Relaxed structures from a DFT study of these cases:
- isopropoxodimethylaluminium adsorbed on a full inhibitor layer of acetylacetone (enol) (bound by Hacac → C5H7O2* + ½ H2; 2.5 per nm²) on bare Ru(0001)
- the reaction AlMe2(OiPr) → AlMe(OiPr)* + Me* (AlMe2(OiPr) = isopropoxodimethylaluminium) at a full inhibitor layer of acetylacetone (enol) (bound by Hacac → C5H7O2* + ½ H2; 2.5 per nm²) on bare Ru(0001)
- the reaction [C5H6O2]H* + AlMe2(OiPr) → [C5H6O2]AlMe(OiPr)* + CH4 (AlMe2(OiPr) = isopropoxodimethylaluminium) at a full inhibitor layer of acetylacetone (enol) (bound by Hacac → C5H7O2* + ½ H2; 2.5 per nm²) on bare Ru(0001)
- isopropoxodimethylaluminium adsorbed on a full inhibitor layer of acetylacetone (enol) (bound by Hacac → C5H7O2* + ½ H2; 2.5 per nm²), less one molecule per cell, on bare Ru(0001)
- the reaction AlMe2(OiPr) → AlMe(OiPr)* + Me* (AlMe2(OiPr) = isopropoxodimethylaluminium) at a full inhibitor layer of acetylacetone (enol) (bound by Hacac → C5H7O2* + ½ H2; 2.5 per nm²), less one molecule per cell, on bare Ru(0001)

They can include metastable forms and reference structures, such as a clean host or a free molecule. Learned potentials proposed many of the starting structures, and made any amorphous part.

A slab (AlC25H41O9Ru100), relaxed in r2SCAN+rVV10 with the first 50 atoms held:
176
Lattice="13.485 0 0 -6.7425 11.6784 0 0 0 27.5" pbc="T T F"
Ru 0 1.557 6
Ru 2.697 1.557 6
Ru 5.394 1.557 6
Ru 8.091 1.557 6
Ru 10.788 1.557 6
Ru -1.349 3.893 6
Ru 1.348 3.893 6
Ru 4.045 3.893 6
Ru 6.742 3.893 6
Ru 9.439 3.893 6
Ru -2.697 6.229 6
Ru 0 6.229 6
Ru 2.697 6.229 6
Ru 5.394 6.229 6
Ru 8.091 6.229 6
Ru -4.046 8.564 6
Ru -1.349 8.564 6
Ru 1.348 8.564 6
Ru 4.045 8.564 6
Ru 6.742 8.564 6
Ru -5.394 10.9 6
Ru -2.697 10.9 6
Ru 0 10.9 6
Ru 2.697 10.9 6
Ru 5.394 10.9 6
Ru 1.348 0.779 8.126
Ru 4.045 0.779 8.126
Ru 6.742 0.779 8.126
Ru 9.439 0.779 8.126
Ru 12.136 0.779 8.126
Ru 0 3.114 8.126
Ru 2.697 3.114 8.126
Ru 5.394 3.114 8.126
Ru 8.091 3.114 8.126
Ru 10.788 3.114 8.126
Ru -1.349 5.45 8.126
Ru 1.348 5.45 8.126
Ru 4.045 5.45 8.126
Ru 6.742 5.45 8.126
Ru 9.439 5.45 8.126
Ru -2.697 7.786 8.126
Ru 0 7.786 8.126
Ru 2.697 7.786 8.126
Ru 5.394 7.786 8.126
Ru 8.091 7.786 8.126
Ru -4.046 10.121 8.126
Ru -1.349 10.121 8.126
Ru 1.348 10.121 8.126
Ru 4.045 10.121 8.126
Ru 6.742 10.121 8.126
Ru 2.68 1.554 10.239
Ru 5.394 1.563 10.226
Ru 1.36 3.898 10.246
Ru 4.03 3.902 10.248
Ru 2.712 6.23 10.248
Ru 5.395 6.232 10.243
Ru -2.698 10.886 10.244
Ru 0.012 10.912 10.226
Ru 2.725 10.901 10.217
Ru 10.781 1.547 10.254
Ru -0.004 1.553 10.252
Ru 8.108 1.553 10.261
Ru -1.345 3.89 10.252
Ru 6.754 3.898 10.255
Ru 9.442 3.897 10.256
Ru -2.705 6.226 10.252
Ru 0.012 6.216 10.255
Ru 8.092 6.24 10.259
Ru -4.049 8.555 10.254
Ru -1.35 8.565 10.253
Ru 1.357 8.567 10.255
Ru 4.04 8.553 10.286
Ru 6.737 8.56 10.282
Ru -5.401 10.9 10.261
Ru 5.38 10.9 10.255
Ru 5.408 3.129 12.24
Ru 1.307 0.785 12.321
Ru 4.029 0.793 12.262
Ru 6.685 0.819 12.27
Ru 12.121 0.775 12.287
Ru 2.735 3.042 12.328
Ru -0.012 3.1 12.274
Ru 8.105 3.118 12.323
Ru 10.84 3.099 12.276
Ru -1.327 5.431 12.272
Ru 6.748 5.427 12.276
Ru -2.651 7.77 12.294
Ru -0.002 7.775 12.25
Ru 5.353 7.774 12.342
Ru -4.015 10.119 12.286
Ru -1.311 10.132 12.29
Ru 1.304 10.115 12.277
Ru 4.051 10.132 12.297
Ru 6.689 10.14 12.308
Ru 4.099 5.394 12.436
Ru 9.478 5.425 12.352
Ru 1.308 5.452 12.369
Ru 2.66 7.835 12.35
Ru 8.08 7.809 12.398
Ru 9.474 0.801 12.498
H 3.973 0.842 14.125
C 3.552 1.924 14.173
C 0.332 10.173 14.211
H 6.779 10.662 14.283
O 6.603 0.815 14.38
O 1.402 0.976 14.446
C 2.176 6.136 14.422
O 5.12 7.24 14.448
O -2.751 7.702 14.411
C 8.253 9.028 14.411
H -0.771 10.108 14.383
C 0.782 11.541 14.373
C 9.311 1.635 14.501
O 8.292 2.635 14.513
C 3.429 5.403 14.5
C 0.924 5.467 14.519
C 9.767 5.525 14.525
C 4.776 5.88 14.454
C -3.85 6.944 14.464
H -3.323 9.085 14.536
O -4.066 9.795 14.451
C 8.909 0.258 14.558
H 7.44 2.092 14.586
O 2.228 7.495 14.588
C 8.354 7.618 14.553
H 4.31 2.48 14.727
H 6.811 5.121 14.652
H 10.969 2.988 14.823
H -2.732 5.199 14.849
H 0.832 9.393 14.772
C 2.312 1.786 14.901
H 0.926 4.449 14.897
H 3.316 4.395 14.877
H 0.087 6.077 14.854
C 7.079 9.786 14.916
H 8.953 4.964 14.974
H 7.509 7.094 14.977
H 6.222 9.141 15.05
H 2.848 11.207 14.985
H 5.569 4.011 15.212
C 5.834 5.068 15.156
H 11.272 1.312 15.267
C 10.514 2.092 15.262
H 4.654 7.799 15.253
H 0.262 1.141 15.541
H 7.347 10.274 15.861
C 2.085 2.443 16.147
H 5.97 5.452 16.177
H 10.235 2.329 16.296
O 4.092 8.42 16.311
O -0.058 1.504 16.423
Al 2.376 7.911 16.418
H 4.989 10.879 16.415
H 2.863 3.064 16.568
H 1.395 10.352 16.825
C 0.928 2.276 16.861
H 0.155 9.121 17.024
H 5.959 8.67 17.086
H 1.214 5.736 17.24
C 1.222 9.326 17.157
H 2.956 5.5 17.276
C 2.164 6.237 17.447
C 4.928 8.934 17.351
C 4.792 10.446 17.397
H 3.777 10.721 17.694
H -0.249 3.522 18.1
H 5.495 10.887 18.107
C 0.655 2.912 18.172
H 1.397 9.314 18.241
H 1.48 3.542 18.491
H 2.169 6.467 18.519
H 4.703 7.206 18.634
C 4.619 8.291 18.693
H 0.461 2.141 18.921
H 3.609 8.542 19.024
H 5.319 8.654 19.448

A slab (AlC25H41O9Ru100), relaxed in r2SCAN+rVV10 with the first 50 atoms held:
176
Lattice="13.485 0 0 -6.7425 11.6784 0 0 0 27.5" pbc="T T F"
Ru 0 1.557 6
Ru 2.697 1.557 6
Ru 5.394 1.557 6
Ru 8.091 1.557 6
Ru 10.788 1.557 6
Ru -1.349 3.893 6
Ru 1.348 3.893 6
Ru 4.045 3.893 6
Ru 6.742 3.893 6
Ru 9.439 3.893 6
Ru -2.697 6.229 6
Ru 0 6.229 6
Ru 2.697 6.229 6
Ru 5.394 6.229 6
Ru 8.091 6.229 6
Ru -4.046 8.564 6
Ru -1.349 8.564 6
Ru 1.348 8.564 6
Ru 4.045 8.564 6
Ru 6.742 8.564 6
Ru -5.394 10.9 6
Ru -2.697 10.9 6
Ru 0 10.9 6
Ru 2.697 10.9 6
Ru 5.394 10.9 6
Ru 1.348 0.779 8.126
Ru 4.045 0.779 8.126
Ru 6.742 0.779 8.126
Ru 9.439 0.779 8.126
Ru 12.136 0.779 8.126
Ru 0 3.114 8.126
Ru 2.697 3.114 8.126
Ru 5.394 3.114 8.126
Ru 8.091 3.114 8.126
Ru 10.788 3.114 8.126
Ru -1.349 5.45 8.126
Ru 1.348 5.45 8.126
Ru 4.045 5.45 8.126
Ru 6.742 5.45 8.126
Ru 9.439 5.45 8.126
Ru -2.697 7.786 8.126
Ru 0 7.786 8.126
Ru 2.697 7.786 8.126
Ru 5.394 7.786 8.126
Ru 8.091 7.786 8.126
Ru -4.046 10.121 8.126
Ru -1.349 10.121 8.126
Ru 1.348 10.121 8.126
Ru 4.045 10.121 8.126
Ru 6.742 10.121 8.126
Ru -0.001 1.552 10.247
Ru 2.682 1.554 10.237
Ru 5.399 1.558 10.24
Ru 1.356 3.892 10.237
Ru 2.713 6.22 10.241
Ru 5.395 6.225 10.236
Ru 1.351 8.572 10.244
Ru -2.7 10.885 10.246
Ru 0.01 10.909 10.243
Ru 2.712 10.906 10.227
Ru 5.381 10.901 10.25
Ru 8.1 1.552 10.261
Ru 10.784 1.552 10.255
Ru -1.345 3.894 10.252
Ru 4.033 3.898 10.25
Ru 6.748 3.894 10.254
Ru 9.443 3.899 10.259
Ru -2.702 6.232 10.262
Ru 0.009 6.217 10.254
Ru 8.097 6.237 10.265
Ru -4.043 8.553 10.262
Ru -1.35 8.566 10.256
Ru 4.043 8.559 10.266
Ru 6.744 8.564 10.276
Ru -5.399 10.899 10.264
Ru 5.412 3.12 12.25
Ru 1.306 0.784 12.321
Ru 4.038 0.788 12.275
Ru 6.703 0.778 12.293
Ru 12.138 0.77 12.278
Ru 2.726 3.047 12.33
Ru -0.011 3.104 12.269
Ru 8.086 3.115 12.316
Ru 10.847 3.108 12.283
Ru -1.324 5.432 12.275
Ru 1.316 5.447 12.335
Ru 6.743 5.428 12.274
Ru -2.629 7.782 12.34
Ru -0.007 7.78 12.254
Ru 2.67 7.807 12.296
Ru 5.372 7.777 12.317
Ru -4.033 10.115 12.301
Ru -1.351 10.125 12.267
Ru 1.311 10.103 12.315
Ru 4.059 10.132 12.284
Ru 6.678 10.139 12.313
Ru 9.468 5.428 12.36
Ru 8.078 7.79 12.36
Ru 9.491 0.813 12.47
Ru 4.096 5.391 12.451
H 3.96 0.877 14.126
C 3.541 1.963 14.167
O 6.771 0.65 14.408
O 1.403 0.984 14.443
C 4.831 5.899 14.437
C 2.331 6.256 14.434
C -3.941 6.954 14.441
O 2.539 7.574 14.397
O -4.223 9.967 14.375
H 6.581 10.604 14.367
C 1.07 11.494 14.447
C 9.377 1.783 14.454
O 8.258 2.659 14.501
H 6.896 5.206 14.545
C 3.499 5.408 14.531
C 9.603 5.533 14.532
C 1.019 5.713 14.492
O 5.036 7.305 14.509
O -2.749 7.614 14.539
C 8.323 7.721 14.53
C -5.26 9.142 14.493
C 0.863 10.086 14.456
C 9.137 0.382 14.575
H 7.471 2.018 14.571
H 11.02 3.224 14.571
H 4.087 7.667 14.578
H 4.291 2.537 14.716
H 0.232 6.414 14.745
H -0.15 9.784 14.717
C 2.279 1.855 14.86
H 3.346 4.416 14.924
H 0.912 4.728 14.94
H -2.928 5.182 14.915
H 7.461 7.212 14.94
H 1.639 9.465 14.89
H 8.754 5.006 14.951
C 6.981 9.789 15.023
H 3.169 11.433 15.003
C 10.571 2.382 15.123
C 5.948 5.153 15.101
H 11.349 1.633 15.244
H 5.706 4.093 15.19
H 6.191 9.072 15.22
H -3.07 9.96 15.191
H 0.28 1.116 15.525
O -2.258 9.87 15.844
H 7.246 10.329 15.939
H 4.83 0.194 15.995
C 1.984 2.591 16.051
H 10.281 2.769 16.108
H 6.136 5.567 16.101
Al -2.218 8.058 16.249
H 0.423 7.91 16.337
O -0.083 1.509 16.381
H 2.712 3.287 16.443
C -2.134 11.056 16.687
H -4.264 11.401 16.704
C 0.826 2.404 16.753
H -0.34 6.434 16.918
C -0.444 7.523 16.877
H -0.058 10.611 17.068
H -4.619 8.14 17.28
C -3.441 11.301 17.412
H 9.572 6.545 17.475
C -3.681 7.616 17.485
C -0.961 10.869 17.62
H -0.482 3.667 17.836
H -0.36 7.872 17.913
H 3.365 0.549 17.987
C 0.47 3.15 17.986
H -3.659 10.478 18.096
H 5.959 0.121 18.162
H 1.234 3.881 18.245
H -1.164 10.085 18.354
H -3.397 7.857 18.516
H 0.329 2.457 18.819

A slab (AlC25H41O9Ru100), relaxed in r2SCAN+rVV10 with the first 50 atoms held:
176
Lattice="13.485 0 0 -6.7425 11.6784 0 0 0 27.5" pbc="T T F"
Ru 0 1.557 6
Ru 2.697 1.557 6
Ru 5.394 1.557 6
Ru 8.091 1.557 6
Ru 10.788 1.557 6
Ru -1.349 3.893 6
Ru 1.348 3.893 6
Ru 4.045 3.893 6
Ru 6.742 3.893 6
Ru 9.439 3.893 6
Ru -2.697 6.229 6
Ru 0 6.229 6
Ru 2.697 6.229 6
Ru 5.394 6.229 6
Ru 8.091 6.229 6
Ru -4.046 8.564 6
Ru -1.349 8.564 6
Ru 1.348 8.564 6
Ru 4.045 8.564 6
Ru 6.742 8.564 6
Ru -5.394 10.9 6
Ru -2.697 10.9 6
Ru 0 10.9 6
Ru 2.697 10.9 6
Ru 5.394 10.9 6
Ru 1.348 0.779 8.126
Ru 4.045 0.779 8.126
Ru 6.742 0.779 8.126
Ru 9.439 0.779 8.126
Ru 12.136 0.779 8.126
Ru 0 3.114 8.126
Ru 2.697 3.114 8.126
Ru 5.394 3.114 8.126
Ru 8.091 3.114 8.126
Ru 10.788 3.114 8.126
Ru -1.349 5.45 8.126
Ru 1.348 5.45 8.126
Ru 4.045 5.45 8.126
Ru 6.742 5.45 8.126
Ru 9.439 5.45 8.126
Ru -2.697 7.786 8.126
Ru 0 7.786 8.126
Ru 2.697 7.786 8.126
Ru 5.394 7.786 8.126
Ru 8.091 7.786 8.126
Ru -4.046 10.121 8.126
Ru -1.349 10.121 8.126
Ru 1.348 10.121 8.126
Ru 4.045 10.121 8.126
Ru 6.742 10.121 8.126
Ru 2.68 1.554 10.239
Ru 5.394 1.563 10.226
Ru 1.36 3.898 10.246
Ru 4.031 3.903 10.248
Ru 2.712 6.23 10.247
Ru 5.395 6.232 10.243
Ru -2.698 10.886 10.244
Ru 0.012 10.912 10.226
Ru 2.726 10.902 10.217
Ru 10.781 1.548 10.254
Ru -0.003 1.553 10.252
Ru 8.108 1.553 10.261
Ru -1.345 3.89 10.252
Ru 6.754 3.897 10.255
Ru 9.442 3.896 10.256
Ru -2.705 6.226 10.252
Ru 0.012 6.217 10.255
Ru 8.093 6.24 10.259
Ru -4.049 8.555 10.254
Ru -1.35 8.565 10.253
Ru 1.357 8.567 10.255
Ru 4.04 8.553 10.286
Ru 6.737 8.561 10.282
Ru -5.401 10.901 10.262
Ru 5.38 10.9 10.255
Ru 5.408 3.129 12.24
Ru 1.307 0.785 12.321
Ru 4.029 0.793 12.262
Ru 6.685 0.818 12.271
Ru 12.121 0.774 12.287
Ru 2.735 3.042 12.327
Ru -0.011 3.1 12.273
Ru 8.105 3.119 12.323
Ru 10.84 3.099 12.276
Ru -1.326 5.431 12.272
Ru 6.749 5.428 12.276
Ru -2.651 7.77 12.294
Ru -0.001 7.776 12.25
Ru 5.353 7.775 12.342
Ru -4.015 10.119 12.286
Ru -1.311 10.132 12.288
Ru 1.305 10.116 12.277
Ru 4.051 10.131 12.298
Ru 6.689 10.14 12.309
Ru 4.099 5.396 12.435
Ru 9.479 5.425 12.352
Ru 1.308 5.451 12.37
Ru 2.659 7.835 12.35
Ru 8.08 7.809 12.398
Ru 9.474 0.801 12.496
H 3.974 0.837 14.125
C 3.554 1.921 14.173
C 0.343 10.173 14.215
H 6.782 10.663 14.286
O 6.607 0.814 14.381
O 1.4 0.979 14.447
C 2.173 6.13 14.423
O 5.114 7.243 14.449
O -2.75 7.701 14.411
C 8.256 9.029 14.414
H -0.758 10.1 14.394
C 0.788 11.542 14.374
C 9.313 1.64 14.499
O 8.292 2.637 14.512
C 3.428 5.401 14.499
C 0.922 5.462 14.52
C 9.768 5.525 14.525
C 4.773 5.883 14.452
C -3.849 6.944 14.464
H -3.321 9.085 14.537
O -4.063 9.795 14.452
C 8.915 0.262 14.558
H 7.441 2.091 14.584
H 6.811 5.127 14.635
O 2.223 7.49 14.587
C 8.356 7.618 14.554
H 4.313 2.475 14.727
H 10.972 2.996 14.812
H -2.731 5.199 14.849
H 0.855 9.395 14.768
C 2.314 1.782 14.903
H 0.923 4.444 14.898
H 3.317 4.392 14.876
H 0.085 6.072 14.855
C 7.082 9.787 14.919
H 8.954 4.964 14.975
H 7.511 7.094 14.978
H 2.855 11.212 14.985
C 5.836 5.07 15.146
H 6.225 9.14 15.053
H 5.573 4.013 15.201
H 4.644 7.802 15.25
H 11.276 1.323 15.264
C 10.518 2.102 15.256
H 0.265 1.138 15.553
H 7.35 10.274 15.864
C 2.094 2.436 16.152
H 5.982 5.453 16.166
H 10.24 2.344 16.29
O 4.078 8.427 16.308
O -0.049 1.497 16.437
Al 2.368 7.903 16.42
H 4.975 10.881 16.356
H 2.875 3.054 16.572
H 1.37 10.332 16.846
C 0.94 2.268 16.871
H 0.129 9.096 16.99
H 5.94 8.69 17.094
H 1.223 5.723 17.249
C 1.191 9.301 17.158
H 2.967 5.491 17.263
C 4.907 8.964 17.343
C 4.776 10.476 17.349
C 2.175 6.225 17.447
H 3.762 10.763 17.637
H 5.479 10.935 18.048
H -0.239 3.489 18.134
C 0.678 2.896 18.188
H 1.333 9.27 18.246
H 1.498 3.54 18.494
H 2.191 6.451 18.519
H 4.665 7.269 18.668
C 4.583 8.356 18.697
H 0.512 2.119 18.939
H 3.57 8.619 19.011
H 5.277 8.736 19.451

A slab (AlC25H41O9Ru100), relaxed in r2SCAN+rVV10 with the first 50 atoms held:
176
Lattice="13.485 0 0 -6.7425 11.6784 0 0 0 27.5" pbc="T T F"
Ru 0 1.557 6
Ru 2.697 1.557 6
Ru 5.394 1.557 6
Ru 8.091 1.557 6
Ru 10.788 1.557 6
Ru -1.349 3.893 6
Ru 1.348 3.893 6
Ru 4.045 3.893 6
Ru 6.742 3.893 6
Ru 9.439 3.893 6
Ru -2.697 6.229 6
Ru 0 6.229 6
Ru 2.697 6.229 6
Ru 5.394 6.229 6
Ru 8.091 6.229 6
Ru -4.046 8.564 6
Ru -1.349 8.564 6
Ru 1.348 8.564 6
Ru 4.045 8.564 6
Ru 6.742 8.564 6
Ru -5.394 10.9 6
Ru -2.697 10.9 6
Ru 0 10.9 6
Ru 2.697 10.9 6
Ru 5.394 10.9 6
Ru 1.348 0.779 8.126
Ru 4.045 0.779 8.126
Ru 6.742 0.779 8.126
Ru 9.439 0.779 8.126
Ru 12.136 0.779 8.126
Ru 0 3.114 8.126
Ru 2.697 3.114 8.126
Ru 5.394 3.114 8.126
Ru 8.091 3.114 8.126
Ru 10.788 3.114 8.126
Ru -1.349 5.45 8.126
Ru 1.348 5.45 8.126
Ru 4.045 5.45 8.126
Ru 6.742 5.45 8.126
Ru 9.439 5.45 8.126
Ru -2.697 7.786 8.126
Ru 0 7.786 8.126
Ru 2.697 7.786 8.126
Ru 5.394 7.786 8.126
Ru 8.091 7.786 8.126
Ru -4.046 10.121 8.126
Ru -1.349 10.121 8.126
Ru 1.348 10.121 8.126
Ru 4.045 10.121 8.126
Ru 6.742 10.121 8.126
Ru 0.003 1.552 10.237
Ru 5.392 1.562 10.244
Ru 10.779 1.56 10.247
Ru 1.355 3.897 10.24
Ru 4.039 3.89 10.242
Ru 6.739 3.891 10.239
Ru 9.442 3.897 10.248
Ru 2.703 6.228 10.239
Ru 5.392 6.229 10.238
Ru 8.101 6.218 10.239
Ru -4.049 8.54 10.245
Ru -2.692 10.906 10.214
Ru 0.015 10.909 10.247
Ru 8.103 1.55 10.261
Ru 2.69 1.553 10.253
Ru -1.348 3.898 10.255
Ru -2.7 6.229 10.26
Ru 0.002 6.224 10.255
Ru -1.353 8.564 10.255
Ru 1.35 8.578 10.251
Ru 4.043 8.563 10.286
Ru 6.739 8.56 10.264
Ru -5.408 10.907 10.255
Ru 2.719 10.914 10.264
Ru 5.393 10.906 10.284
Ru -3.993 10.131 12.242
Ru 1.344 0.801 12.341
Ru 4.035 0.783 12.335
Ru 6.7 0.784 12.29
Ru 12.149 0.808 12.296
Ru -0.009 3.099 12.276
Ru 2.706 3.103 12.262
Ru 5.374 3.105 12.256
Ru 8.069 3.129 12.295
Ru 10.833 3.125 12.293
Ru -1.338 5.429 12.282
Ru 1.294 5.448 12.345
Ru 6.749 5.436 12.261
Ru 9.447 5.471 12.348
Ru -2.69 7.776 12.334
Ru -0.021 7.796 12.259
Ru 2.654 7.792 12.303
Ru 5.375 7.752 12.317
Ru 8.057 7.831 12.3
Ru -1.355 10.129 12.258
Ru 1.315 10.11 12.331
Ru 4.081 5.368 12.409
Ru 4.071 10.12 12.358
Ru 6.773 10.083 12.387
Ru 9.486 0.835 12.48
C -2.981 11.193 14.115
C 7.674 8.736 14.196
H -3.719 10.353 14.209
H 7.266 9.816 14.265
O 6.736 0.701 14.402
O 1.846 0.903 14.387
C 4.792 5.764 14.412
C 2.297 6.181 14.425
O 2.53 7.496 14.392
C 9.28 1.96 14.466
H 7.364 2.094 14.531
O 8.124 2.773 14.457
H 6.872 5.118 14.541
C 3.446 5.296 14.487
C 0.974 5.68 14.52
C 9.371 5.807 14.52
H 8.519 6.492 14.501
O 5.022 7.154 14.504
O -2.648 7.671 14.492
C 0.926 10.175 14.488
Al 5.604 11.409 14.504
C 1.071 11.596 14.462
C 9.098 0.559 14.604
C 3.131 0.726 14.611
H 10.815 3.515 14.57
H 4.093 7.542 14.607
H 3.755 9.451 14.614
H -2.051 10.921 14.62
H -4.867 8.836 14.737
H 3.275 4.288 14.847
H 0.224 6.422 14.767
H 6.962 8.155 14.782
H -0.065 9.836 14.776
H 5.668 3.917 15.032
H 0.832 4.702 14.968
C 5.901 4.984 15.044
C -2.979 6.525 15.024
H 1.717 9.598 14.955
C 10.419 2.657 15.14
H 9.136 4.908 15.082
H 3.13 11.668 15.088
H 11.25 1.986 15.347
C 4.488 9.944 15.27
H 1.424 2.053 15.538
H -1.524 8.158 15.473
C 3.773 1.563 15.589
H 5.169 9.166 15.622
H 4.825 1.397 15.781
O 12.968 0.604 15.865
H 10.046 3.066 16.089
H 6.044 5.316 16.081
C -2.214 6.055 16.133
H 3.914 10.288 16.138
O 1.776 2.699 16.211
C 3.087 2.465 16.347
O -0.911 8.012 16.263
H -2.454 5.094 16.562
C -1.218 6.802 16.706
H -5.682 10.372 16.832
C 13.034 0.19 17.216
H 1.708 0.264 17.327
H 3.539 4.336 17.257
C 3.707 3.27 17.434
H 5.513 11.116 17.417
H 4.776 3.082 17.507
H 0.66 6.289 17.51
C -5.841 11.226 17.496
C -0.381 6.342 17.841
H 11.787 1.81 17.911
H 0.04 2.16 17.931
C -0.711 1.389 18.117
H -0.693 5.363 18.195
H 3.232 3.026 18.388
H -5.782 10.872 18.529
H -0.424 7.066 18.657
H 12.812 1.102 19.17

A slab (AlC25H41O9Ru100), relaxed in r2SCAN+rVV10 with the first 50 atoms held:
176
Lattice="13.485 0 0 -6.7425 11.6784 0 0 0 27.5" pbc="T T F"
Ru 0 1.557 6
Ru 2.697 1.557 6
Ru 5.394 1.557 6
Ru 8.091 1.557 6
Ru 10.788 1.557 6
Ru -1.349 3.893 6
Ru 1.348 3.893 6
Ru 4.045 3.893 6
Ru 6.742 3.893 6
Ru 9.439 3.893 6
Ru -2.697 6.229 6
Ru 0 6.229 6
Ru 2.697 6.229 6
Ru 5.394 6.229 6
Ru 8.091 6.229 6
Ru -4.046 8.564 6
Ru -1.349 8.564 6
Ru 1.348 8.564 6
Ru 4.045 8.564 6
Ru 6.742 8.564 6
Ru -5.394 10.9 6
Ru -2.697 10.9 6
Ru 0 10.9 6
Ru 2.697 10.9 6
Ru 5.394 10.9 6
Ru 1.348 0.779 8.126
Ru 4.045 0.779 8.126
Ru 6.742 0.779 8.126
Ru 9.439 0.779 8.126
Ru 12.136 0.779 8.126
Ru 0 3.114 8.126
Ru 2.697 3.114 8.126
Ru 5.394 3.114 8.126
Ru 8.091 3.114 8.126
Ru 10.788 3.114 8.126
Ru -1.349 5.45 8.126
Ru 1.348 5.45 8.126
Ru 4.045 5.45 8.126
Ru 6.742 5.45 8.126
Ru 9.439 5.45 8.126
Ru -2.697 7.786 8.126
Ru 0 7.786 8.126
Ru 2.697 7.786 8.126
Ru 5.394 7.786 8.126
Ru 8.091 7.786 8.126
Ru -4.046 10.121 8.126
Ru -1.349 10.121 8.126
Ru 1.348 10.121 8.126
Ru 4.045 10.121 8.126
Ru 6.742 10.121 8.126
Ru 2.704 1.561 10.248
Ru 1.353 3.894 10.248
Ru 4.042 3.892 10.244
Ru 6.736 3.888 10.247
Ru 2.705 6.223 10.244
Ru 5.392 6.229 10.235
Ru 8.099 6.218 10.243
Ru -4.052 8.536 10.239
Ru 1.345 8.575 10.245
Ru -5.403 10.904 10.243
Ru -2.696 10.907 10.209
Ru 0.007 10.912 10.245
Ru 2.711 10.914 10.241
Ru -0.005 1.549 10.279
Ru 5.386 1.559 10.255
Ru 8.098 1.555 10.257
Ru 10.794 1.557 10.263
Ru -1.344 3.894 10.259
Ru 9.443 3.895 10.253
Ru -2.702 6.224 10.257
Ru 0.003 6.223 10.257
Ru -1.35 8.568 10.251
Ru 4.036 8.565 10.267
Ru 6.742 8.559 10.259
Ru 5.388 10.908 10.256
Ru -4.014 10.114 12.23
Ru 1.358 0.794 12.332
Ru 6.715 0.776 12.298
Ru 12.181 0.782 12.348
Ru 0.005 3.092 12.31
Ru 2.705 3.109 12.273
Ru 5.371 3.107 12.272
Ru 8.068 3.126 12.302
Ru 10.833 3.129 12.305
Ru -1.337 5.434 12.279
Ru 6.741 5.435 12.27
Ru 9.452 5.473 12.35
Ru -2.685 7.771 12.314
Ru -0.024 7.805 12.257
Ru 2.652 7.807 12.297
Ru 5.363 7.788 12.307
Ru 8.051 7.848 12.308
Ru -1.358 10.129 12.262
Ru 1.333 10.109 12.323
Ru 4.072 10.141 12.289
Ru 6.73 10.088 12.32
Ru 4.018 0.789 12.388
Ru 9.499 0.811 12.432
Ru 4.071 5.391 12.415
Ru 1.294 5.454 12.359
C -2.952 11.066 14.066
C 7.64 8.751 14.213
H -3.703 10.24 14.182
H 7.14 9.759 14.287
O 6.861 0.635 14.413
C 9.353 1.956 14.43
H 6.917 5.303 14.396
C 4.807 5.909 14.405
C 2.311 6.226 14.445
H 8.555 6.494 14.383
O 2.511 7.547 14.39
O -2.612 7.705 14.435
O 1.873 0.725 14.495
H 7.437 2.021 14.543
O 8.176 2.732 14.469
H 10.887 3.544 14.481
C 3.49 5.38 14.513
C 9.427 5.835 14.513
O 4.986 7.309 14.482
C 1.121 10.139 14.498
H -2.008 10.762 14.536
C 1.219 11.556 14.455
C 9.238 0.544 14.57
C 3.222 0.631 14.572
C 0.999 5.696 14.55
H 4.031 7.657 14.567
Al 0.075 0.918 14.755
H 0.23 6.412 14.833
H 6.972 8.104 14.782
H -4.912 8.887 14.765
H 0.171 9.749 14.848
H 3.357 4.387 14.917
H 1.977 9.61 14.902
H 5.775 4.107 15.03
H 0.885 4.705 14.977
C 5.979 5.177 14.975
H 3.322 11.674 15.006
C 10.495 2.682 15.057
H 9.157 4.98 15.129
C -3.046 6.672 15.095
H 11.318 1.999 15.23
H 5.277 10.492 15.171
H -1.623 8.364 15.447
C 3.996 1.406 15.503
H 5.024 1.072 15.563
C 5.865 11.176 15.79
O 0.194 2.296 15.878
H 1.679 2.643 16.049
H 10.16 3.101 16.015
H 6.217 5.564 15.974
C 3.67 2.421 16.349
O -1.169 8.389 16.346
H 6.582 10.56 16.346
C -2.541 6.474 16.413
O 2.511 3.063 16.463
H 5.192 11.618 16.532
H -0.916 4.442 16.851
H -2.914 5.641 16.99
C -1.636 7.329 16.989
H 5.675 2.576 17.125
H 12.093 2.018 17.162
C -0.36 2.391 17.192
C 4.674 2.959 17.317
H 4.685 4.051 17.279
C -0.392 3.85 17.602
H 0.623 4.24 17.699
H 0.469 0.506 17.878
C 0.409 1.545 18.2
H 1.421 1.931 18.333
H 4.38 2.684 18.335
H -0.01 7.01 18.301
C -1.089 7.172 18.359
H -0.902 3.965 18.562
H -1.549 6.337 18.879
H -1.247 8.093 18.924
H -0.097 1.57 19.168
